Relaxed structures from a DFT study of one Cl2 molecule in porous organosilicate glass (SiCOH) with two methyl groups to three Si (modelled as Si27C18O45H54)

They can include metastable forms, forms that only their symmetry keeps from distorting, and reference structures, such as a clean host or a free molecule. Many lattices were held, and may come from another functional. Learned potentials proposed many of the starting structures, and made any amorphous part.

A cell of the film with one added Cl2 (18 C, 2 Cl, 54 H, 45 O and 27 Si atoms), relaxed in r2SCAN+rVV10:
146
Lattice="12.8993 0.5674 -0.1927 0.5635 13.8189 0.6323 -0.2116 0.6282 13.1266" pbc="T T T"
H 8.171 2.702 0.02
O 0.859 2.933 0.436
H 3.812 0.37 0.586
O 10.149 6.659 0.581
C 7.627 2.096 0.752
O 1.085 12.29 0.754
Si 8.161 14.16 0.849
H 6.623 2.513 0.872
O 7.009 10.696 1.026
O 9.629 13.479 1.058
O 1.937 6.119 1.219
O 0.819 0.614 1.66
H 8.151 2.191 1.709
O 11.001 11.328 1.699
O 7.075 13.283 1.691
Si 0.53 2.188 1.824
H 4.33 11.794 1.917
O 11.879 3.037 2.036
O 12.391 6.643 1.976
Si 10.766 6.589 2.086
Si 10.653 12.86 2.14
Si 6.754 11.769 2.218
Si 0.732 12.943 2.203
O 12.019 13.712 2.153
H 0.916 8.827 2.327
Si 1.039 6.409 2.544
O 10.374 5.132 2.724
H 10.459 8.918 2.804
C 5.007 11.67 2.768
O 1.478 2.785 3.003
C 10.096 7.939 3.133
H 9.002 7.962 3.099
C 1.231 8.139 3.119
H 4.802 10.696 3.224
Si 11.201 3.862 3.268
H 2.27 8.36 3.38
O 7.789 11.414 3.427
H 2.407 11.563 3.357
C 1.37 11.856 3.537
H 4.786 12.446 3.508
H 0.768 10.944 3.601
O 9.998 12.87 3.615
H 7.311 2.819 3.694
O 1.524 5.364 3.699
H 0.613 8.332 4.003
H 5.694 2.204 4.08
O 10.204 2.895 4.082
Si 1.138 3.872 4.175
O 12.424 4.347 4.242
H 10.398 7.795 4.176
C 6.675 2.449 4.502
Si 8.734 12.247 4.458
H 1.314 12.364 4.503
H 12.63 1.114 4.645
H 11.926 13.744 4.898
O 7.846 13.479 5.04
H 2.424 0.484 5.139
H 6.536 3.269 5.214
Si 7.42 0.988 5.337
Si 10.42 1.895 5.364
H 9.939 10.324 5.378
O 1.945 3.527 5.514
C 12.279 14.455 5.648
O 8.998 1.197 5.666
H 3.945 1.13 5.788
C 9.373 11.163 5.793
C 2.908 0.885 6.037
H 8.557 10.761 6.401
H 10.037 11.731 6.452
O 10.807 2.804 6.65
H 12.552 13.908 6.556
Si 2.028 2.368 6.669
O 6.674 0.708 6.752
H 12.295 5.499 6.757
Cl 2.11 11.246 6.962
O 0.511 1.986 7.107
H 3.491 13.912 7.425
Si 12.075 3.208 7.578
C 12.211 5.035 7.744
O 2.786 3.031 7.942
H 8.019 3.336 7.903
Si 6.61 1.34 8.247
H 11.328 5.453 8.24
O 5.205 2.132 8.402
H 0.19 4.742 8.529
H 11.651 12.37 8.47
H 8.972 2.003 8.554
C 7.997 2.496 8.606
Cl 1.759 11.749 8.859
O 11.822 2.488 9.019
Si 3.833 2.626 9.112
H 10.095 12.43 9.329
C 11.148 12.726 9.374
H 11.198 13.821 9.377
H 7.872 2.901 9.616
H 4.489 4.936 9.578
O 7.204 13.899 9.91
O 3.21 1.381 9.963
C 4.142 4.091 10.182
H 9.496 5.844 10.236
Si 12.047 2.672 10.608
H 3.229 4.4 10.701
O 12.198 10.425 10.752
H 4.91 3.881 10.934
H 8.434 7.074 10.935
Si 11.944 12.039 10.875
O -0.039 3.508 11.024
H 3.586 7.38 11.117
H 7.385 9.135 11.147
H 9.781 3.438 11.173
C 9.116 6.255 11.177
H 9.933 1.68 11.34
O 0.098 0.926 11.367
O 0.489 12.175 11.37
Si 6.933 13.522 11.447
C 10.444 2.635 11.51
O 11.26 8.081 11.531
H 8.536 5.476 11.681
O 7.617 12.095 11.749
O 5.351 13.411 11.758
Si 12.249 9.299 11.919
H 5.825 9.526 11.877
Si 3.999 14.299 11.932
O 1.203 5.607 12.005
C 6.886 9.368 12.092
O 2.785 13.221 12.063
Si 10.491 6.832 12.247
C 3.522 7.248 12.201
O 10.988 12.266 12.19
Si 0.119 4.454 12.322
O 0.855 8.209 12.323
Si 1.196 13.268 12.331
O 7.581 14.683 12.391
O 11.576 5.645 12.499
H 4.171 6.413 12.482
H 10.589 2.742 12.591
H 4.403 2.223 12.727
Si 1.798 6.944 12.734
H 3.908 8.153 12.679
C 3.526 1.569 12.783
H 2.638 2.207 12.842
H 6.983 8.505 12.757
Si 7.621 10.876 12.828
O 9.173 10.602 13.23
O 11.729 10.004 13.304
Si 10.65 11.22 13.392

A cell of the film with one added Cl2 (18 C, 2 Cl, 54 H, 45 O and 27 Si atoms), relaxed in r2SCAN+rVV10:
146
Lattice="12.8993 0.5674 -0.1927 0.5635 13.8189 0.6323 -0.2116 0.6282 13.1266" pbc="T T T"
H 8.179 2.737 0.034
Si 7.638 0.373 0.259
O 0.872 2.976 0.456
H 3.872 0.438 0.603
O 10.176 6.711 0.561
C 7.661 2.132 0.785
O 1.149 12.348 0.807
H 6.656 2.538 0.928
O 7.02 10.73 1.056
O 9.675 13.522 1.087
O 1.985 6.153 1.21
O 0.854 0.676 1.716
H 8.209 2.241 1.727
O 11.07 11.375 1.672
O 7.131 13.31 1.747
Si 0.551 2.249 1.855
O 12.428 6.69 1.935
H 4.378 11.859 2.007
O 11.9 3.095 2.066
Si 10.803 6.656 2.064
H 1.057 8.884 2.206
Si 10.709 12.891 2.152
O 12.064 13.759 2.179
Si 6.804 11.793 2.265
Si 0.781 12.998 2.252
Si 1.07 6.469 2.518
O 10.402 5.209 2.716
H 10.541 8.993 2.78
C 5.066 11.713 2.846
O 1.497 2.872 3.021
C 10.162 8.02 3.11
H 9.069 8.063 3.084
C 1.248 8.215 3.052
Si 11.219 3.942 3.281
H 4.851 10.739 3.294
H 2.25 8.419 3.44
O 7.86 11.407 3.446
H 2.456 11.642 3.43
H 0.829 10.979 3.613
C 1.409 11.908 3.588
H 4.869 12.486 3.597
O 10.064 12.866 3.631
H 7.27 2.769 3.678
O 1.539 5.454 3.707
H 0.525 8.464 3.836
H 5.682 2.073 4.042
O 10.209 2.995 4.101
Si 1.154 3.962 4.189
H 10.469 7.871 4.152
O 12.439 4.437 4.254
C 6.639 2.377 4.479
Si 8.817 12.22 4.482
H 12.643 1.231 4.63
H 1.318 12.385 4.567
H 11.945 13.86 4.871
H 2.393 0.618 5.058
O 7.929 13.433 5.102
H 6.441 3.2 5.175
H 10.046 10.283 5.344
Si 7.45 0.975 5.354
Si 10.429 1.982 5.373
O 1.96 3.616 5.53
C 12.298 14.56 5.632
O 9.016 1.266 5.666
H 3.914 1.131 5.811
C 9.485 11.113 5.784
C 2.854 0.937 6
Cl 12.828 8.713 6.372
H 8.683 10.698 6.402
H 10.164 11.668 6.44
H 12.578 13.998 6.529
Si 2.029 2.44 6.667
O 10.808 2.878 6.669
O 6.721 0.709 6.781
H 12.249 5.587 6.819
O 0.511 2.086 7.121
H 3.353 13.927 7.344
Si 12.07 3.282 7.605
C 12.179 5.107 7.799
O 2.821 3.063 7.936
H 8.022 3.379 7.893
Cl 12.526 9.402 8.222
Si 6.646 1.366 8.264
H 11.292 5.505 8.304
O 5.227 2.137 8.403
H 11.933 12.51 8.48
H 8.996 2.072 8.565
C 8.013 2.55 8.607
H 0.157 4.824 8.581
O 11.83 2.526 9.03
Si 3.865 2.662 9.11
H 10.295 12.431 9.164
C 11.315 12.787 9.34
H 11.295 13.881 9.4
H 4.536 4.976 9.542
H 7.88 2.968 9.612
O 7.256 13.943 9.947
O 3.228 1.44 9.983
C 4.191 4.139 10.158
H 9.497 5.88 10.226
Si 12.056 2.693 10.622
H 3.281 4.455 10.678
O 12.228 10.442 10.726
H 4.962 3.935 10.909
H 8.447 7.117 10.932
Si 12.006 12.07 10.876
O -0.007 3.514 11.043
H 3.595 7.4 11.083
H 9.802 3.496 11.183
C 9.125 6.294 11.169
H 7.406 9.162 11.184
H 9.924 1.735 11.346
O 0.078 0.922 11.373
C 10.45 2.681 11.52
O 11.287 8.105 11.506
O 0.544 12.152 11.456
Si 6.963 13.563 11.479
H 8.544 5.518 11.678
O 7.048 0.893 11.804
O 7.625 12.126 11.779
O 5.377 13.473 11.771
Si 12.274 9.318 11.906
H 5.846 9.545 11.918
O 1.22 5.631 12.005
Si 4.027 14.362 11.953
C 6.908 9.395 12.13
O 10.983 12.277 12.144
O 2.817 13.285 12.096
Si 10.509 6.864 12.231
C 3.544 7.272 12.168
Si 0.137 4.479 12.328
O 0.879 8.234 12.318
H 4.199 6.441 12.446
Si 1.23 13.291 12.371
O 11.589 5.672 12.484
H 10.595 2.783 12.602
H 3.932 8.181 12.638
H 4.436 2.299 12.731
Si 1.827 6.968 12.722
C 3.567 1.636 12.8
H 7.014 8.535 12.798
H 2.674 2.264 12.873
Si 7.635 10.91 12.86
O 11.748 10.038 13.276
O 9.189 10.646 13.264
Si 10.672 11.257 13.375

A cell of the film with one added Cl2 (18 C, 2 Cl, 54 H, 45 O and 27 Si atoms), relaxed in r2SCAN+rVV10:
146
Lattice="12.5733 0.129 0.0919 0.1428 13.7754 0.4231 0.101 0.4051 12.913" pbc="T T T"
Si 7.798 1.081 0.334
C 9.552 1.609 0.326
O 2.652 4.595 0.289
O 0.189 2.27 0.526
H 9.831 5.589 0.654
Si 1.9 5.94 0.767
O 0.488 8.841 0.772
O 6.87 2.276 0.945
O 0.314 5.615 0.985
H 9.925 1.781 1.34
Si 5.314 2.509 1.338
H 10.38 4.051 1.346
O 2.846 10.638 1.301
O 6.199 11.406 1.325
Si 11.531 8.747 1.367
C 10.181 5.103 1.571
O 2.234 1.134 1.677
O 7.75 13.538 1.682
Si 10.116 11.381 1.758
Si 0.758 1.732 1.932
H 5.413 4.888 1.905
O 4.811 1.153 2.103
O 10.988 10.067 2.106
Si 11.702 5.927 2.181
H 3.692 6.871 2.185
H 9.375 5.153 2.309
C 2.636 6.613 2.315
O 8.623 11.16 2.341
Si 7.284 12.124 2.306
C 5.14 3.972 2.439
O 11.454 7.524 2.412
O 10.798 12.665 2.433
Si 3.421 0.479 2.562
O 12.397 0.709 2.642
H 2.097 7.523 2.601
H 4.102 4.075 2.769
Si 3 11.181 2.813
O 3.659 12.668 2.752
Cl 7.815 8.66 2.913
O 0.84 2.951 2.993
H 8.114 2.887 3.051
H 2.556 5.902 3.142
Cl 6.951 6.867 3.117
H 5.778 3.878 3.323
H 5.014 9.871 3.325
O 1.508 11.285 3.462
O 12.195 5.342 3.625
Si 11.402 13.514 3.654
C 4.042 10.03 3.801
O 10.072 0.607 3.901
H 3.549 9.057 3.894
C 6.738 12.309 4.048
O 3.141 0.786 4.124
C 8.173 2.703 4.128
O 10.988 3.074 4.126
Si 12.418 3.824 4.127
H 5.815 12.881 4.147
H 7.38 1.994 4.388
H 6.604 11.336 4.528
Si 9.818 2.052 4.606
H 7.973 3.646 4.648
H 7.534 12.841 4.583
H 4.213 10.419 4.811
O 12.044 12.55 4.778
Si 0.871 11.621 4.925
H 12.451 9.561 5.442
Si 2.541 0.22 5.53
O 0.499 3.703 5.508
O 1.926 12.58 5.714
C 0.547 10.102 5.9
O 1.447 1.291 6.062
H 1.475 9.56 6.109
O 9.92 1.867 6.211
H 4.893 13.206 6.62
Si 0.88 2.663 6.712
H 12.647 10.472 6.949
H 4.347 0.92 7.056
H 10.207 4.845 7.109
H 9.088 13.01 7.113
C 4.081 13.745 7.121
H 3.056 3.628 7.302
O 12.098 2.436 7.623
Si 10.469 2.461 7.624
H 10.736 12.662 7.63
C 2.113 3.444 7.828
H 8.757 4.198 7.9
C 9.852 4.173 7.898
C 9.691 12.669 7.96
H 3.777 13.156 7.989
H 1.749 4.407 8.199
H 9.402 11.641 8.199
H 2.327 2.813 8.698
O 9.952 1.462 8.787
H 10.199 4.57 8.857
H 0.39 13.62 9.082
H 10.504 7.977 9.245
H 1.538 12.265 9.162
H 2.108 13.937 9.32
Si 9.454 13.756 9.424
C 1.295 13.249 9.576
H 5.032 1.555 9.698
O 7.872 13.91 9.767
H 12.507 3.686 9.903
H 4.523 4.163 9.954
H 4.732 13.614 10.032
C 5.057 0.602 10.236
H 3.353 5.473 10.201
C 10.259 7.826 10.301
H 9.175 7.918 10.418
H 10.547 6.805 10.572
C 4.112 4.857 10.694
O 10.215 13.15 10.727
H 11.133 3.166 10.883
C 12.131 3.61 10.927
O 10.71 10.562 10.946
H 4.92 5.521 11.02
H 4.449 0.711 11.141
O 0.185 8.743 11.138
Si 6.924 13.908 11.091
H 12.051 4.62 11.346
Si 11.132 9.04 11.356
H 6.909 9.388 11.373
Si 1.073 13.194 11.4
O 0.58 0.894 11.532
O 2.235 2.937 11.624
Si 10.864 12.018 11.65
O 7.399 1.186 11.736
O 6.989 12.414 11.738
Si 0.694 2.473 11.868
O 2.398 10.009 11.885
O 12.433 12.311 11.903
Si 3.396 3.957 12.128
O 2.41 12.644 12.146
O 4.663 11.308 12.227
Si 1.336 8.865 12.281
C 6.987 9.677 12.427
O 2.104 7.45 12.47
Si 3.107 11.268 12.629
H 9.767 2.945 12.676
H 8.046 9.682 12.706
Si 6.226 11.331 12.673
H 10.289 1.254 12.775
O 4.55 3.108 12.89
O 10.751 8.825 12.943
H 6.485 8.912 13.028
O 10.108 12.008 13.078

A cell of the film with one added Cl2 (18 C, 2 Cl, 54 H, 45 O and 27 Si atoms), relaxed in r2SCAN+rVV10:
146
Lattice="12.5733 0.129 0.0919 0.1428 13.7754 0.4231 0.101 0.4051 12.913" pbc="T T T"
Si 7.805 1.076 0.348
O 2.685 4.618 0.266
C 9.57 1.566 0.361
O 0.182 2.281 0.532
H 9.907 5.488 0.534
Si 1.916 5.952 0.742
O 0.466 8.829 0.752
O 6.884 2.279 0.954
O 0.337 5.602 0.959
Si 5.323 2.522 1.323
H 10.428 3.98 1.302
Si 11.504 8.718 1.325
O 2.856 10.627 1.325
H 9.928 1.742 1.38
O 6.158 11.413 1.364
C 10.213 5.036 1.483
O 2.22 1.127 1.675
O 7.723 13.535 1.684
Si 10.09 11.351 1.756
Si 0.741 1.717 1.933
H 5.496 4.886 1.974
O 4.801 1.158 2.064
Si 11.7 5.891 2.131
O 10.947 10.021 2.078
H 9.369 5.101 2.177
H 3.698 6.887 2.168
C 2.64 6.634 2.293
O 8.594 11.143 2.314
Si 7.277 12.119 2.321
C 5.139 3.965 2.447
O 11.416 7.482 2.352
O 10.794 12.607 2.464
Si 3.422 0.489 2.552
O 12.377 0.683 2.614
H 2.103 7.549 2.568
H 4.085 4.104 2.703
Si 3.009 11.184 2.834
O 3.656 12.674 2.766
O 0.817 2.919 3.014
H 8.063 2.833 3.071
H 2.551 5.928 3.124
H 5.701 3.814 3.373
H 5.028 9.885 3.357
O 1.517 11.275 3.487
O 12.169 5.32 3.588
Si 11.399 13.487 3.659
C 4.055 10.044 3.83
O 10.067 0.579 3.904
H 3.562 9.072 3.932
O 3.162 0.817 4.115
C 8.136 2.641 4.146
O 10.943 3.063 4.095
Si 12.376 3.808 4.115
C 6.755 12.326 4.069
H 5.844 12.918 4.171
H 7.36 1.912 4.405
Si 9.799 2.023 4.603
H 6.607 11.362 4.563
H 7.566 12.848 4.59
H 7.918 3.574 4.676
H 4.224 10.444 4.836
O 12.065 12.557 4.8
Si 0.895 11.637 4.95
Si 2.56 0.257 5.522
O 0.425 3.703 5.51
H 12.484 9.583 5.522
O 1.957 12.61 5.711
O 1.454 1.32 6.047
C 0.584 10.137 5.958
O 9.928 1.854 6.208
H 1.516 9.601 6.168
H 4.913 13.259 6.63
Si 0.856 2.672 6.707
H 4.361 0.986 7.041
H 12.696 10.527 7.008
H 10.264 4.841 7.079
H 9.068 12.999 7.132
C 4.099 13.804 7.12
H 3.014 3.693 7.267
O 12.095 2.405 7.638
Si 10.465 2.458 7.62
H 10.735 12.7 7.62
C 2.082 3.488 7.805
H 8.783 4.236 7.844
C 9.876 4.184 7.866
C 9.696 12.68 7.968
H 3.795 13.228 7.997
H 1.699 4.444 8.175
H 9.44 11.644 8.217
H 2.32 2.866 8.675
O 9.91 1.485 8.789
H 10.21 4.584 8.829
H 0.445 13.606 9.084
H 10.663 7.982 9.169
H 1.617 12.273 9.199
Si 9.45 13.764 9.434
H 2.151 13.957 9.36
C 1.346 13.255 9.601
H 5.035 1.54 9.726
O 7.866 13.883 9.785
H 12.507 3.693 9.906
H 4.532 4.159 9.926
H 3.272 5.392 10.122
H 4.734 13.598 10.071
C 10.301 7.868 10.195
H 9.219 8.025 10.196
C 5.061 0.59 10.27
H 10.494 6.837 10.511
C 4.073 4.852 10.637
O 10.23 13.175 10.734
H 11.135 3.202 10.903
C 12.14 3.632 10.935
H 4.83 5.583 10.935
O 10.72 10.585 10.927
O 0.198 8.764 11.107
Si 6.93 13.898 11.117
H 4.456 0.704 11.176
Cl 7.842 4.591 11.163
H 12.075 4.647 11.345
Si 11.142 9.055 11.306
Si 1.084 13.207 11.42
O 0.572 0.908 11.536
H 6.891 9.342 11.472
O 2.243 2.934 11.643
O 7.422 1.195 11.737
Si 10.873 12.033 11.65
O 6.997 12.411 11.785
Si 0.695 2.485 11.876
O 2.39 10.033 11.895
O 12.443 12.321 11.904
Cl 7.412 6.355 11.973
Si 3.41 3.968 12.106
O 4.657 11.314 12.238
O 2.409 12.664 12.197
Si 1.332 8.877 12.266
O 2.108 7.465 12.448
C 6.965 9.669 12.514
H 9.821 2.891 12.703
Si 3.104 11.279 12.654
Si 6.211 11.339 12.714
H 10.295 1.187 12.833
H 8.021 9.673 12.804
O 4.586 3.14 12.859
O 10.742 8.806 12.884
H 6.438 8.942 13.143
O 10.115 12.012 13.075

A cell of the film with one added Cl2 (18 C, 2 Cl, 54 H, 45 O and 27 Si atoms), relaxed in r2SCAN+rVV10:
146
Lattice="12.5733 0.129 0.0919 0.1428 13.7754 0.4231 0.101 0.4051 12.913" pbc="T T T"
Si 7.793 1.095 0.334
C 9.547 1.623 0.325
O 2.624 4.591 0.293
O 0.173 2.261 0.505
H 9.812 5.609 0.726
Si 1.881 5.94 0.768
O 0.488 8.854 0.764
O 6.869 2.296 0.941
O 0.296 5.625 1.003
H 9.92 1.793 1.34
Si 5.31 2.517 1.33
O 2.84 10.615 1.273
O 6.178 11.43 1.324
H 10.347 4.077 1.438
Si 11.54 8.769 1.388
C 10.168 5.136 1.647
O 2.228 1.153 1.655
O 7.738 13.556 1.681
Si 10.106 11.397 1.765
Si 0.749 1.739 1.914
H 5.474 4.873 2.023
O 4.805 1.14 2.058
O 10.998 10.094 2.114
Si 11.708 5.952 2.222
H 3.681 6.886 2.163
C 2.628 6.625 2.306
O 8.609 11.165 2.313
Si 7.284 12.132 2.299
H 9.374 5.207 2.397
O 11.477 7.554 2.446
Si 3.414 0.477 2.525
C 5.119 3.942 2.476
O 10.778 12.682 2.452
O 12.401 0.714 2.639
H 2.09 7.535 2.593
H 4.063 4.074 2.731
O 3.626 12.667 2.704
Si 2.982 11.175 2.781
H 8.13 2.887 3.046
O 0.827 2.969 2.966
H 2.56 5.918 3.138
H 5.005 9.891 3.315
H 5.677 3.778 3.402
O 1.486 11.264 3.423
O 12.222 5.364 3.659
Si 11.407 13.524 3.663
C 4.031 10.047 3.787
O 10.096 0.626 3.929
H 3.544 9.073 3.896
C 6.736 12.324 4.042
O 3.149 0.775 4.092
C 8.186 2.709 4.124
Si 12.44 3.833 4.133
H 5.815 12.9 4.137
O 11.004 3.098 4.161
H 7.399 1.992 4.381
H 6.598 11.355 4.529
Si 9.829 2.071 4.624
H 7.968 3.651 4.639
H 7.532 12.856 4.576
H 4.196 10.454 4.791
O 12.057 12.552 4.776
Si 0.875 11.601 4.898
H 12.452 9.539 5.424
Si 2.541 0.199 5.49
O 0.558 3.699 5.5
O 1.959 12.543 5.669
C 0.552 10.083 5.874
O 1.413 1.247 6.001
H 1.479 9.538 6.077
O 9.907 1.897 6.231
H 4.896 13.223 6.608
Si 0.908 2.625 6.691
Cl 0.555 6.429 6.95
H 12.662 10.452 6.928
H 4.324 0.938 7.028
H 10.246 4.862 7.129
H 9.072 13.041 7.112
C 4.073 13.756 7.098
H 3.106 3.55 7.257
O 12.119 2.435 7.604
Si 10.49 2.477 7.636
H 10.727 12.685 7.6
C 2.193 3.31 7.813
C 9.902 4.196 7.929
C 9.688 12.693 7.946
H 8.809 4.236 7.962
H 3.77 13.169 7.967
H 9.399 11.663 8.182
H 1.853 4.228 8.3
H 2.45 2.592 8.6
Cl 0.646 7.45 8.663
O 9.977 1.472 8.797
H 10.286 4.591 8.874
H 1.523 12.251 9.138
H 0.39 13.621 9.07
H 10.268 8.03 9.303
H 2.115 13.915 9.292
Si 9.471 13.768 9.423
C 1.296 13.238 9.554
H 5.053 1.572 9.677
O 7.891 13.92 9.775
H 12.523 3.655 9.873
H 4.486 4.207 9.941
H 4.753 13.631 9.993
C 5.068 0.615 10.21
H 3.291 5.491 10.203
C 10.164 7.826 10.371
H 10.517 6.807 10.556
H 9.102 7.873 10.631
C 4.069 4.891 10.686
O 10.239 13.147 10.716
H 11.144 3.14 10.851
C 12.142 3.586 10.896
H 4.865 5.572 11.005
O 10.697 10.557 10.966
H 4.445 0.719 11.105
Si 6.928 13.918 11.088
O 12.729 8.854 11.231
H 12.058 4.6 11.305
Si 11.096 9.033 11.382
H 6.981 9.371 11.437
Si 1.087 13.181 11.38
O 0.597 0.878 11.52
O 2.24 2.93 11.625
O 7.392 1.199 11.736
Si 10.876 12.02 11.652
O 6.98 12.423 11.735
Si 0.699 2.459 11.852
O 2.386 9.995 11.854
O 12.452 12.293 11.886
Si 3.384 3.971 12.123
O 2.431 12.627 12.113
O 4.672 11.264 12.213
Si 1.323 8.861 12.274
O 2.08 7.441 12.462
C 7.037 9.698 12.48
Si 3.113 11.246 12.602
H 9.766 2.959 12.676
Si 6.23 11.338 12.678
H 10.285 1.266 12.777
H 8.092 9.747 12.77
O 4.56 3.146 12.877
O 10.748 8.826 12.976
H 6.551 8.94 13.101
O 10.13 12.035 13.082

A cell of the film with one added Cl2 (18 C, 2 Cl, 54 H, 45 O and 27 Si atoms), relaxed in r2SCAN+rVV10:
146
Lattice="12.5733 0.129 0.0919 0.1428 13.7754 0.4231 0.101 0.4051 12.913" pbc="T T T"
O 2.695 4.635 0.235
C 9.553 1.619 0.31
Si 7.796 1.107 0.374
O 0.206 2.266 0.514
H 9.873 5.544 0.591
Si 1.922 5.963 0.719
O 0.476 8.851 0.733
O 6.886 2.31 0.997
O 0.348 5.604 0.96
H 9.958 1.795 1.31
H 10.435 4.018 1.294
Si 11.52 8.737 1.324
O 2.848 10.605 1.308
O 6.176 11.476 1.336
Si 5.317 2.505 1.369
C 10.218 5.066 1.514
O 2.24 1.126 1.676
O 7.766 13.57 1.729
Si 10.089 11.365 1.75
Si 0.761 1.717 1.922
O 4.821 1.106 2.062
H 5.437 4.848 2.129
Si 11.722 5.908 2.141
H 3.712 6.934 2.108
O 10.955 10.04 2.073
H 9.403 5.101 2.243
C 2.663 6.661 2.255
O 8.598 11.161 2.327
Si 7.288 12.146 2.326
O 11.454 7.504 2.358
O 10.803 12.629 2.434
C 5.082 3.899 2.544
H 2.114 7.565 2.54
Si 3.429 0.46 2.551
O 12.396 0.686 2.608
H 4.018 4.009 2.776
Si 2.998 11.153 2.82
O 3.634 12.647 2.754
O 0.833 2.927 2.995
H 8.069 2.798 3.058
H 2.604 5.954 3.088
H 5.032 9.872 3.323
H 5.617 3.711 3.48
O 1.508 11.228 3.476
O 12.199 5.329 3.593
Si 11.409 13.493 3.641
C 4.062 10.02 3.806
O 10.083 0.587 3.892
H 3.579 9.043 3.91
O 3.177 0.784 4.116
C 8.16 2.653 4.138
O 10.961 3.071 4.077
Si 12.398 3.81 4.107
C 6.741 12.321 4.071
H 5.817 12.891 4.176
H 7.377 1.952 4.448
H 6.612 11.347 4.549
Si 9.819 2.032 4.591
H 7.966 3.612 4.63
H 7.537 12.853 4.607
H 4.235 10.42 4.811
O 12.064 12.546 4.774
Si 0.883 11.611 4.933
Si 2.552 0.224 5.514
O 0.443 3.686 5.505
H 12.449 9.57 5.512
O 1.957 12.575 5.689
C 0.552 10.12 5.949
O 1.432 1.285 6.014
O 9.961 1.86 6.195
H 1.477 9.578 6.168
H 4.947 13.362 6.647
Si 0.871 2.644 6.694
Cl 5.943 3.775 6.803
H 12.66 10.519 6.994
H 10.401 4.853 7.096
H 8.937 13.084 7.132
C 4.065 13.78 7.144
H 4.222 0.956 7.171
H 3.06 3.603 7.256
O 12.117 2.392 7.643
Si 10.488 2.464 7.611
H 10.583 12.661 7.601
Cl 6.742 2.251 7.826
C 2.119 3.43 7.788
H 8.854 4.304 7.768
C 9.939 4.205 7.85
H 3.78 13.098 7.949
C 9.549 12.712 7.959
H 1.762 4.397 8.156
H 9.22 11.697 8.204
H 2.336 2.803 8.661
O 9.923 1.491 8.779
H 10.24 4.576 8.835
H 0.454 13.565 9.046
H 10.516 8.035 9.178
H 1.607 12.22 9.2
H 2.163 13.901 9.323
Si 9.395 13.803 9.431
C 1.347 13.215 9.575
O 7.81 14.013 9.795
H 4.883 1.594 9.935
H 12.539 3.722 9.896
H 4.597 4.088 9.944
H 3.414 5.396 10.118
H 4.692 13.651 10.062
C 10.272 7.861 10.23
C 4.982 0.587 10.348
H 9.187 7.938 10.346
H 10.571 6.838 10.482
C 4.169 4.808 10.65
O 10.141 13.165 10.724
H 11.166 3.285 10.918
C 12.187 3.678 10.93
O 10.694 10.589 10.922
H 4.968 5.489 10.959
O 0.185 8.786 11.091
Si 6.875 13.941 11.143
H 4.389 0.544 11.268
H 12.168 4.695 11.339
Si 11.129 9.065 11.309
Si 1.067 13.211 11.393
O 0.581 0.929 11.476
H 6.894 9.365 11.474
O 2.275 2.933 11.634
Si 10.829 12.043 11.636
O 6.991 12.427 11.735
O 7.352 1.208 11.79
Si 0.723 2.495 11.855
O 2.398 10.034 11.866
O 12.395 12.361 11.871
Si 3.439 3.962 12.11
Si 1.329 8.889 12.242
O 4.652 11.348 12.236
O 2.371 12.657 12.198
O 2.091 7.47 12.417
C 6.975 9.708 12.51
H 9.764 2.946 12.646
Si 3.096 11.281 12.641
H 10.267 1.249 12.749
Si 6.213 11.37 12.696
H 8.036 9.734 12.782
O 4.587 3.139 12.906
O 10.75 8.816 12.892
O 10.089 12.014 13.069
H 6.48 8.972 13.15
